Relaxed surfaces of Co3Se2Te3Sb (P21)

Miller indices refer to the conventional cell with roughly a = 9.2 Å, b = 6.2 Å, c = 6.4 Å, beta = 92.8°. A slab's termination, or an adsorbate's site, needn't be the most stable one. Unless it was free, the lattice is the bulk crystal's, which may come from another functional.

A (100) slab (6 Co, 2 Sb, 4 Se and 6 Te atoms, net moment 3.7 μB), relaxed in RPBE:
18
Lattice="6.2027 0 0 0 6.5203 0 0 0 21.8716" pbc="T T F"
Se 5.281 2.688 7.241
Se 3.985 5.917 7.245
Co 6.044 0.453 7.92
Co 3.245 3.711 7.907
Te 2.28 1.306 8.369
Te 0.828 4.547 8.401
Te 5.364 0.465 10.34
Sb 4.001 3.671 10.283
Co 3.104 1.39 10.922
Co 0.003 4.672 10.95
Te 2.262 5.596 11.532
Sb 0.899 2.39 11.588
Te 3.929 1.515 13.47
Te 5.381 4.755 13.503
Co 0.144 2.35 13.965
Co 2.942 5.608 13.952
Se 0.883 0.145 14.626
Se 2.18 3.373 14.63

A (100) slab with CO2H added as an adsorbate (1 C, 6 Co, 1 H, 2 O, 2 Sb, 4 Se and 6 Te atoms, net moment 2.7 μB), relaxed in RPBE with the first 10 atoms held:
22
Lattice="6.2027 0 0 0 6.5203 0 0 0 21.8716" pbc="T T F"
Se 5.281 2.688 5.991
Se 3.985 5.917 5.995
Co 6.044 0.453 6.67
Co 3.245 3.711 6.657
Te 2.28 1.306 7.119
Te 0.828 4.547 7.151
Sb 4.001 3.671 9.033
Te 5.364 0.465 9.09
Co 3.104 1.39 9.672
Co 0.003 4.672 9.7
Sb 0.902 2.389 10.327
Te 2.273 5.58 10.339
Te 3.889 1.512 12.18
Te 5.392 4.747 12.21
Co 0.112 2.335 12.683
Co 2.976 5.647 12.865
Se 0.819 0.126 13.377
Se 2.123 3.302 13.371
C 3.556 5.751 14.736
O 3.438 0.493 15.287
O 3.999 4.829 15.401
H 3.773 0.423 16.207

A (100) slab with CO2H added as an adsorbate (1 C, 6 Co, 1 H, 2 O, 2 Sb, 4 Se and 6 Te atoms, net moment 2.8 μB), relaxed in RPBE with the first 10 atoms held:
22
Lattice="6.2027 0 0 0 6.5203 0 0 0 21.8716" pbc="T T F"
Se 5.281 2.688 5.991
Se 3.985 5.917 5.995
Co 6.044 0.453 6.67
Co 3.245 3.711 6.657
Te 2.28 1.306 7.119
Te 0.828 4.547 7.151
Sb 4.001 3.671 9.033
Te 5.364 0.465 9.09
Co 3.104 1.39 9.672
Co 0.003 4.672 9.7
Sb 0.899 2.391 10.314
Te 2.267 5.584 10.36
Te 3.886 1.528 12.171
Te 5.375 4.726 12.215
Co 0.112 2.334 12.659
Co 2.951 5.614 12.8
Se 0.79 0.143 13.316
Se 2.133 3.297 13.348
O 3.366 5.905 14.711
O 4.927 4.267 15.049
C 4.187 5.194 15.423
H 4.189 5.506 16.491
